Relaxed surfaces of Y3Ge2 (R-3)

Miller indices refer to the conventional cell with roughly a = 8.6 Å, c = 17.8 Å. A slab's termination, or an adsorbate's site, needn't be the most stable one. Unless it was free, the lattice is the bulk crystal's, which may come from another functional.

A (0001) slab (24 Ge and 36 Y atoms), relaxed in PBEsol:
60
Lattice="8.5811 0 0 0 14.8629 0 0 0 26.9163" pbc="T T F"
Y 0.019 14.848 7.592
Ge 0.974 2.289 8.983
Ge 1.545 12.885 8.988
Ge 6.127 14.521 8.991
Y 3.156 4.431 9.073
Ge 5.854 5.322 9.126
Ge 1.658 7.109 9.13
Y 7.426 7.945 9.092
Y 2.246 9.903 9.097
Ge 5.291 9.863 9.141
Y 3.253 0.57 9.18
Y 6.483 2.499 9.185
Y 7.483 11.764 9.208
Y 8.572 4.929 10.157
Y 4.304 12.404 10.166
Y 4.27 7.428 10.527
Y 0.017 14.856 10.892
Ge 7.615 2.599 11.907
Ge 2.533 5.317 11.861
Ge 6.984 6.979 11.874
Ge 3.316 9.994 11.878
Ge 6.829 12.712 11.919
Ge 2.752 14.406 11.906
Y 5.414 0.556 12.134
Y 2.103 2.497 12.115
Y 5.368 4.408 12.102
Y 1.095 7.998 12.097
Y 6.336 9.874 12.117
Y 1.132 11.813 12.136
Y 8.574 4.966 13.456
Y 4.298 12.374 13.46
Y 7.458 1.921 14.782
Y 3.158 5.527 14.78
Y 6.536 7.466 14.799
Y 3.195 9.342 14.819
Y 7.503 12.932 14.814
Y 2.187 14.843 14.802
Ge 1.538 2.934 15.011
Ge 6.043 4.628 14.997
Ge 0.974 7.346 15.038
Ge 5.888 10.361 15.043
Ge 5.257 14.741 15.01
Ge 1.757 12.023 15.056
Y 4.273 2.484 16.024
Y 0.02 9.912 16.389
Y 8.568 4.936 16.75
Y 4.3 12.411 16.759
Y 1.037 1.907 17.736
Y 5.389 5.576 17.708
Y 6.389 14.841 17.731
Y 2.045 7.437 17.819
Ge 7.58 7.477 17.775
Y 5.446 9.395 17.824
Ge 2.633 10.231 17.786
Ge 7.018 12.018 17.79
Y 1.134 12.909 17.844
Ge 3.316 0.188 17.933
Ge 6.744 2.819 17.926
Ge 2.745 4.455 17.929
Y 4.272 2.492 19.325

A (0001) slab (12 Ge and 18 Y atoms), relaxed in PBEsol with the first 14 atoms held:
30
Lattice="8.5811 0 0 -4.2905 7.4314 0 0 0 25.5766" pbc="T T F"
Ge 3.328 0.135 10.542
Ge 6.8 2.814 10.542
Ge 2.744 4.482 10.542
Y 6.388 0.006 10.779
Y 1.102 1.897 10.779
Y 5.382 5.529 10.779
Y 4.291 2.477 12.118
Y -1.102 3.057 13.458
Y 2.194 4.949 13.458
Y -1.092 6.857 13.458
Ge 5.837 0.472 13.695
Ge 1.781 2.14 13.695
Ge 5.253 4.819 13.695
Y 0 0 14.637
Y -1.129 1.968 7.758
Ge 1.572 2.843 7.834
Ge -2.614 4.648 7.834
Y 3.151 5.47 7.758
Y -2.022 7.425 7.758
Ge 1.042 7.371 7.834
Y 4.291 2.477 8.832
Y 0 4.954 9.249
Y 4.291 2.477 15.396
Y 1.131 3.091 16.408
Y -2.179 4.906 16.408
Y 1.048 6.866 16.408
Ge 2.463 0.331 16.564
Ge 7.063 1.968 16.564
Ge 3.346 5.133 16.564
Y 0 0 17.959

A (10-11) slab (12 Ge and 18 Y atoms), relaxed in PBEsol:
30
Lattice="7.6341 0 0 -2.8114 7.0976 0 0 0 27.7338" pbc="T T F"
Ge 5.611 2.268 7.723
Y 3.577 0.346 7.803
Y 3.471 4.1 8.303
Y 7.268 0.29 9.07
Y -0.338 3.996 9.342
Ge 1.98 2.008 9.423
Ge 1.824 6.049 9.982
Y 4.782 1.922 10.537
Ge 4.871 4.9 10.745
Y -0.641 6.914 11.492
Ge -0.104 1.936 11.634
Y 2.23 3.718 11.818
Y 3.413 6.744 12.719
Ge 3.793 1.423 13.211
Y 5.813 3.838 13.243
Y 1.021 1.893 14.491
Ge 3.042 4.308 14.523
Y 0.61 6.085 15.015
Y 4.604 2.013 15.916
Ge -0.696 3.795 16.099
Y 4.663 5.914 16.241
Ge 1.964 0.831 16.988
Y 2.052 3.809 17.196
Ge 2.199 6.779 17.752
Ge 4.854 3.723 18.311
Y -0.462 1.735 18.392
Y -0.434 5.441 18.664
Y 3.364 1.631 19.43
Y 3.257 5.385 19.93
Ge 1.223 3.463 20.01

A (10-10) slab (30 Ge and 45 Y atoms), relaxed in PBEsol:
75
Lattice="8.5811 0 0 0 17.4245 0 0 0 26.3691" pbc="T T F"
Y 7.48 10.436 7.802
Ge 6.762 13.297 7.846
Y 1.066 7.102 7.873
Ge 1.744 15.938 7.894
Y 4.26 11.685 8.068
Y 1.69 1.368 8.163
Ge 7.372 1.414 8.216
Y 6.713 4.347 8.239
Ge 1.799 10.114 8.247
Y 4.317 8.4 8.323
Y 4.395 15.013 8.278
Ge 0.95 4.226 8.412
Ge 7.014 7.406 8.706
Y 1.113 13.165 8.756
Y 7.639 16.029 8.842
Y 5.321 1.269 10.164
Y 3.145 4.494 10.168
Ge 5.828 10.106 10.201
Ge 2.528 7.382 10.38
Ge 3.376 13.153 10.511
Y 0.042 9.135 10.668
Y 6.423 12.95 10.688
Y 2.24 16.096 10.731
Y 8.475 2.535 10.756
Y 8.56 5.824 10.76
Ge 5.306 15.842 10.86
Ge 6.017 4.261 10.979
Ge 2.681 1.592 11.102
Y 3.204 10.289 11.215
Y 5.39 7.18 11.308
Y 1.11 12.943 12.566
Y 7.488 16.075 12.64
Ge 1.528 4.235 12.732
Ge 6.77 1.562 12.859
Ge 7.612 7.42 13.069
Y 4.291 0 13.185
Y 4.303 3.319 13.192
Y 2.115 7.149 13.195
Y 6.466 10.275 13.174
Y 4.278 14.105 13.177
Ge 0.97 10.004 13.3
Ge 1.811 15.862 13.51
Ge 7.054 13.19 13.637
Y 1.093 1.35 13.729
Y 7.471 4.482 13.803
Y 3.191 10.244 15.061
Y 5.377 7.136 15.154
Ge 5.9 15.832 15.267
Ge 2.565 13.163 15.39
Ge 3.275 1.582 15.509
Y 6.341 1.328 15.638
Y 0.021 11.6 15.609
Y 0.106 14.889 15.613
Y 2.158 4.474 15.681
Y 8.539 8.289 15.701
Ge 5.205 4.271 15.858
Ge 6.053 10.043 15.989
Ge 2.753 7.319 16.168
Y 5.436 12.931 16.201
Y 3.26 16.155 16.205
Y 0.942 1.396 17.527
Y 7.468 4.259 17.613
Ge 1.567 10.018 17.663
Y 4.264 9.024 18.046
Ge 7.631 13.198 17.957
Y 4.186 2.411 18.091
Ge 6.782 7.311 18.122
Y 1.868 13.078 18.13
Ge 1.21 16.011 18.153
Y 6.891 16.056 18.206
Y 4.321 5.74 18.301
Ge 6.837 1.486 18.475
Ge 1.819 4.128 18.523
Y 7.515 10.323 18.496
Y 1.101 6.988 18.567

A (01-15) slab (24 Ge and 36 Y atoms), relaxed in PBEsol:
60
Lattice="8.5811 0 0 4.2905 13.6799 0 0 0 27.9058" pbc="T T F"
Ge 7.141 7.006 8.01
Ge 9.911 12.543 8.307
Y 9.732 6.035 8.623
Y 4.472 1.458 8.817
Y 7.389 11.54 8.796
Ge 3.488 4.243 8.97
Y 4.4 7.209 9.077
Y 12.591 12.934 9.245
Y 6.466 4.567 9.253
Y 10.603 10.03 9.468
Ge 4.996 10.076 9.82
Ge 7.024 1.747 10.082
Y 1.171 2.753 10.083
Y 7.431 8.37 10.43
Ge 2.451 0.109 10.524
Ge 10.476 7.592 10.853
Y 9.675 13.003 11.372
Ge 5.801 6.158 11.6
Y 3.226 5.07 11.843
Ge 11.987 11.356 11.774
Y 6.417 11.369 12.224
Y 8.576 0.495 12.324
Y 4.26 8.58 12.337
Y 6.459 3.313 12.543
Y 8.61 5.997 12.521
Ge 9.558 3.235 12.896
Y 9.655 9.638 13.122
Y 3.196 1.528 13.234
Ge 7.042 8.554 13.355
Ge 6.104 0.809 13.863
Ge 2.477 7.036 14.043
Ge 5.829 12.971 14.55
Y 5.385 6.317 14.671
Y 11.798 11.886 14.784
Ge 7.605 4.609 15.01
Y 8.553 1.848 15.385
Y 2.122 4.532 15.362
Y 8.586 7.349 15.581
Y 8.611 12.945 15.569
Y 6.454 10.156 15.682
Y 5.355 2.774 16.063
Ge 9.466 10.168 16.132
Ge 2.78 1.687 16.306
Y 3.197 8.521 16.534
Ge 6.686 0.252 17.053
Ge 6.13 7.736 17.382
Y 5.44 13.155 17.476
Y 7.41 5.092 17.822
Ge 10.138 6.097 17.824
Ge 7.875 11.448 18.085
Y 10.849 11.494 18.438
Y 2.115 3.278 18.653
Y 8.861 8.59 18.66
Y 4.181 0.636 18.829
Ge 5.093 3.601 18.936
Y 4.109 6.386 19.089
Y 5.482 9.985 19.11
Y 7.43 1.81 19.283
Ge 2.961 8.982 19.599
Ge 1.44 0.838 19.896
